Relaxed point defects in Ti4WC5 (R-3m)

Each is one defect in a periodic cell, named by the atoms that it adds and removes. Nearby atoms may have rearranged, and its site needn't be the most stable one. Unless it was free, the lattice is the bulk crystal's, which may come from another functional.

One interstitial He atom (C15HeTi12W3), relaxed in r2SCAN with the lattice free:
31
Lattice="4.603 2.6577 0.0001 -9.2059 0 0 0 -7.0864 12.7042" pbc="T T T"
W -6.14 -0.002 0.029
W -3.066 -0.002 0.029
W 0 0.005 0.157
C -4.603 0.89 1.309
C -1.531 0.884 1.317
C 1.531 0.884 1.317
Ti -7.663 -0.887 2.591
Ti -4.603 -0.883 2.592
Ti -1.543 -0.887 2.591
C -3.072 0.002 3.817
C 0 -0.003 3.828
C 3.072 0.002 3.817
Ti -6.135 -1.773 5.097
Ti -3.071 -1.773 5.097
Ti 0 -1.768 5.063
C -4.603 -0.888 6.327
C -1.537 -0.884 6.327
C 1.537 -0.884 6.327
Ti -4.603 -2.681 7.576
Ti -1.513 -2.645 7.574
Ti 1.513 -2.645 7.574
C -4.603 -4.429 8.66
C -7.672 -4.429 8.906
C -1.534 -4.429 8.906
Ti 0 -3.62 10.117
Ti -3.003 -3.505 10.116
Ti 3.003 -3.505 10.116
He -4.603 -4.43 10.543
C -6.17 -5.334 11.501
C -3.036 -5.334 11.501
C 0 -5.277 11.501
